Relaxed structures from a DFT study of the aqueous equilibrium [Cu(H2O)4]⁺ + CH4N2S ⇌ [Cu(CH4N2S)(H2O)3]⁺ + H2O; ligand, in any protonation state: thiourea

They can include metastable forms and fragments. Learned potentials proposed many of the starting structures.

A dissolved species (1 C, 1 Cu, 8 H, 2 N, 2 O and 1 S atoms, charge +1, singlet), relaxed in B3LYP-D4 in a continuum of water:
15
pbc="F F F"
Cu 1.51 0.055 0.348
N -1.864 1.397 -2.239
C -1.105 0.828 -1.297
N -1.682 0.045 -0.388
S 0.598 1.151 -1.321
H -1.446 2 -2.941
H -2.87 1.245 -2.274
H -1.132 -0.409 0.345
H -2.687 -0.118 -0.41
O 3.121 -0.413 1.473
O 0.109 -1.149 1.609
H 3.989 -0.356 1.044
H 0.086 -0.878 2.542
H 3.09 -1.293 1.885
H 0.285 -2.103 1.624

A dissolved species (1 C, 1 Cu, 10 H, 2 N, 3 O and 1 S atoms, charge +1, singlet), relaxed in B3LYP-D4 in a continuum of water:
18
pbc="F F F"
Cu 1.156 -0.232 0.254
N -1.833 0.695 -0.708
C -1.202 1.828 -0.392
N -1.888 2.978 -0.435
S 0.462 1.874 0.065
H -1.331 -0.195 -0.733
H -2.812 0.708 -0.985
H -2.866 3.002 -0.716
H -1.439 3.851 -0.182
O 0.798 -1.417 2.142
O -0.164 -1.74 -0.822
O 3.012 -1.234 0.02
H 0.159 -0.982 2.727
H 1.606 -1.489 2.675
H 0.138 -2 -1.706
H -0.269 -2.571 -0.332
H 3.565 -0.894 -0.701
H 2.909 -2.181 -0.171

A dissolved species (1 C, 1 Cu, 6 H, 2 N, 1 O and 1 S atoms, charge +1, singlet), relaxed in B3LYP-D4 in a continuum of water:
12
pbc="F F F"
Cu -0.389 -0.589 1.804
N -1.041 0.366 -2.478
C -0.523 0.201 -1.26
N 0.753 0.521 -1.052
S -1.562 -0.421 -0.019
H -0.48 0.726 -3.248
H -2.01 0.127 -2.667
H 1.18 0.401 -0.139
H 1.337 0.875 -1.809
O 0.546 -0.787 3.494
H 0.927 0.026 3.867
H 1.262 -1.446 3.507

A dissolved species (1 C, 1 Cu, 10 H, 2 N, 3 O and 1 S atoms, charge +1, singlet), relaxed in B3LYP-D4 in a continuum of water:
18
pbc="F F F"
Cu 0.923 0.759 0.257
N -2.123 -0.168 -2.9
C -1.402 -0.093 -1.773
N -1.706 -0.912 -0.763
S -0.123 1.062 -1.684
H -1.903 0.431 -3.688
H -2.895 -0.824 -2.994
H -2.473 -1.575 -0.847
H -1.202 -0.858 0.125
O 2.736 -0.543 0.445
O -0.196 -0.543 1.747
O 1.802 2.11 1.659
H 2.95 -0.759 1.367
H 2.621 -1.404 0.014
H -0.62 -0.06 2.475
H 0.369 -1.206 2.175
H 1.989 1.702 2.52
H 1.252 2.882 1.865

A dissolved species with 12 outer waters (1 C, 1 Cu, 34 H, 2 N, 15 O and 1 S atoms, charge +1, singlet), relaxed in B3LYP-D4 in a continuum of water:
54
pbc="F F F"
Cu -0.411 -0.173 -0.912
N -2.665 -1.138 -4.651
C -2.229 -1.031 -3.391
N -2.707 -1.864 -2.468
S -1.066 0.196 -3.015
H -2.306 -0.521 -5.372
H -3.364 -1.83 -4.914
H -3.402 -2.565 -2.716
H -2.423 -1.78 -1.486
O 1.145 -1.677 -0.441
O -1.936 -1.378 0.277
O 0.272 1.118 0.604
H 0.836 -2.184 0.34
H 1.333 -2.315 -1.174
H -2.531 -0.719 0.704
H -1.393 -1.794 0.983
H 0.66 0.601 1.358
H -0.432 1.66 1.037
O 2.337 2.285 -0.732
H 1.55 1.984 -0.213
H 2.746 2.978 -0.193
O 4.136 -1.476 -2.69
H 3.998 -0.991 -1.839
H 4.991 -1.921 -2.594
O -3.511 0.705 1.116
H -4.435 0.61 1.39
H -3.528 1.176 0.239
O -0.174 1.7 4.383
H 0.343 2.431 4.762
H -0.683 1.346 5.13
O -3.272 2.034 -1.236
H -2.667 1.485 -1.774
H -2.711 2.791 -0.938
O 1.907 -3.092 -2.628
H 2.758 -2.593 -2.708
H 2.166 -4.016 -2.494
O 3.451 -0.227 -0.321
H 2.609 -0.747 -0.292
H 3.158 0.695 -0.516
O -1.614 2.448 2.079
H -2.356 1.816 1.938
H -1.202 2.226 2.942
O 1.178 -0.175 2.804
H 2.165 -0.107 2.794
H 0.832 0.451 3.477
O -1.689 4.061 -0.175
H -0.808 4.069 -0.581
H -1.563 3.61 0.689
O 3.866 -0.004 2.391
H 3.81 -0.118 1.409
H 4.399 -0.75 2.705
O -0.013 -2.43 1.948
H 0.021 -3.187 2.55
H 0.425 -1.672 2.414

A dissolved species with 12 outer waters (1 C, 1 Cu, 32 H, 2 N, 14 O and 1 S atoms, charge +1, singlet), relaxed in B3LYP-D4 in a continuum of water:
51
pbc="F F F"
Cu 0.296 -1.076 -1.378
N -3.629 0.042 -2.999
C -2.652 -0.562 -2.32
N -2.919 -1.076 -1.124
S -1.072 -0.662 -3.048
H -3.44 0.471 -3.898
H -4.559 0.132 -2.58
H -2.193 -1.552 -0.591
H -3.855 -0.962 -0.726
O 2.081 -0.994 -0.502
O -0.589 -1.982 0.486
H 2.864 -0.693 -1.035
H -0.708 -1.215 1.097
H 2.272 -1.821 0.009
H 0.195 -2.472 0.83
O 1.84 0.603 1.757
H 2.209 1.505 1.585
H 1.945 0.113 0.908
O 1.884 -3.021 1.223
H 2.188 -3.958 1.245
H 2.173 -2.599 2.067
O -0.813 0.335 1.938
H -1.113 0.312 2.859
H 0.17 0.505 1.971
O 2.681 -5.668 1.158
H 3.642 -5.782 1.231
H 2.319 -6.201 1.884
O -4.511 2.419 0.169
H -3.528 2.373 0.265
H -4.834 2.689 1.042
O 2.458 2.574 -1.621
H 2.724 3.305 -2.199
H 1.472 2.487 -1.741
O 3.889 0.244 -2.002
H 4.764 0.382 -1.607
H 3.422 1.111 -1.906
O -5.565 0.092 -0.808
H -6.484 -0.022 -0.525
H -5.257 0.94 -0.4
O 2.546 -1.466 3.414
H 3.491 -1.452 3.63
H 2.386 -0.633 2.908
O 2.872 3.035 1.056
H 2.339 3.797 1.329
H 2.725 2.954 0.081
O -0.22 2.376 -1.929
H -0.741 2.376 -1.09
H -0.454 1.528 -2.355
O -1.749 2.363 0.391
H -1.526 3.179 0.867
H -1.438 1.63 0.984
